Relaxed point defects in MgHg2Cd2Te5 (Cm)

Each is one defect in a periodic cell, named by the atoms that it adds and removes. Nearby atoms may have rearranged, and its site needn't be the most stable one. Unless it was free, the lattice is the bulk crystal's, which may come from another functional.

One Hg vacancy (Cd20Hg19Mg10Te50, charge -2), relaxed in r2SCAN+rVV10:
99
Lattice="-15.2412 0 0.0092 2.0721 11.522 9.793 -2.0721 11.522 -9.793" pbc="T T T"
Mg -2.075 11.509 -9.781
Te -14.589 11.528 -9.276
Hg -6.213 11.525 -7.797
Hg -13.988 9.22 -7.649
Hg -13.985 13.841 -7.642
Te -11.111 9.241 -7.355
Te -11.107 13.801 -7.353
Te -3.429 11.518 -7.35
Cd -10.44 6.943 -5.873
Cd -2.616 9.203 -5.872
Cd -2.608 13.824 -5.861
Cd -10.431 16.096 -5.868
Cd -10.489 11.52 -5.737
Te -7.639 6.929 -5.373
Te -7.665 11.521 -5.369
Te -7.632 16.111 -5.37
Te -15.172 9.541 -5.177
Te -15.163 13.494 -5.172
Hg -14.613 7.097 -4.031
Hg -14.612 15.942 -4.026
Hg -6.938 4.63 -3.888
Hg -6.874 9.24 -3.889
Hg -6.872 13.803 -3.886
Hg -6.932 18.416 -3.887
Te -12.086 11.52 -3.475
Te -4.139 4.614 -3.424
Te -11.794 6.939 -3.408
Te -4.098 9.241 -3.431
Te -4.096 13.785 -3.424
Te -11.791 16.103 -3.406
Te -4.134 18.418 -3.423
Cd -11.085 9.359 -2.055
Cd -11.089 13.682 -2.054
Cd -3.42 6.938 -1.955
Cd -3.419 16.091 -1.954
Cd -3.457 2.307 -1.939
Cd -11.104 4.644 -1.938
Cd -3.268 11.51 -1.888
Cd -11.101 18.399 -1.935
Cd -3.455 20.724 -1.936
Te -0.517 11.503 -1.644
Te -0.681 2.295 -1.407
Te -8.313 4.603 -1.395
Te -0.651 6.914 -1.433
Te -8.313 9.217 -1.42
Te -8.317 13.816 -1.419
Te -0.653 16.094 -1.427
Te -8.309 18.43 -1.396
Te -0.679 20.724 -1.405
Mg -0.031 9.303 -0.095
Mg -0.058 13.697 -0.083
Mg -7.666 2.302 0.039
Mg -0.01 4.623 -0.017
Mg -7.641 6.922 -0.004
Mg -7.626 11.516 -0.02
Mg -7.648 16.11 -0.002
Mg -0.01 18.388 -0.022
Mg -7.665 20.731 0.039
Te -12.511 9.216 0.439
Te -12.53 13.822 0.429
Te -4.912 2.298 0.482
Te -12.517 4.576 0.512
Te -4.893 6.907 0.474
Te -4.884 11.52 0.459
Te -4.9 16.132 0.472
Te -12.519 18.471 0.51
Te -4.912 20.745 0.484
Hg -11.806 6.932 1.934
Hg -4.148 9.225 1.95
Hg -11.81 11.531 1.908
Hg -11.825 16.108 1.922
Hg -4.147 4.604 1.968
Hg -4.165 13.82 1.955
Hg -4.153 18.438 1.967
Te -1.351 4.575 2.429
Te -8.998 6.9 2.428
Te -1.353 9.208 2.389
Te -9.001 11.52 2.412
Te -1.366 13.818 2.399
Te -9.014 16.14 2.425
Te -1.355 18.449 2.422
Cd -0.698 6.905 3.889
Cd -8.34 9.213 3.906
Cd -0.713 11.51 3.889
Cd -8.35 13.831 3.906
Cd -0.704 16.126 3.89
Te -13.161 6.865 4.43
Te -5.55 9.21 4.419
Te -13.167 11.517 4.414
Te -5.56 13.829 4.426
Te -13.167 16.171 4.426
Hg -12.486 9.191 5.888
Hg -4.868 11.52 5.914
Hg -12.491 13.851 5.885
Te -9.688 9.213 6.382
Te -2.066 11.515 6.37
Te -9.693 13.828 6.384
Cd -9.03 11.521 7.888
Te -6.237 11.516 8.401
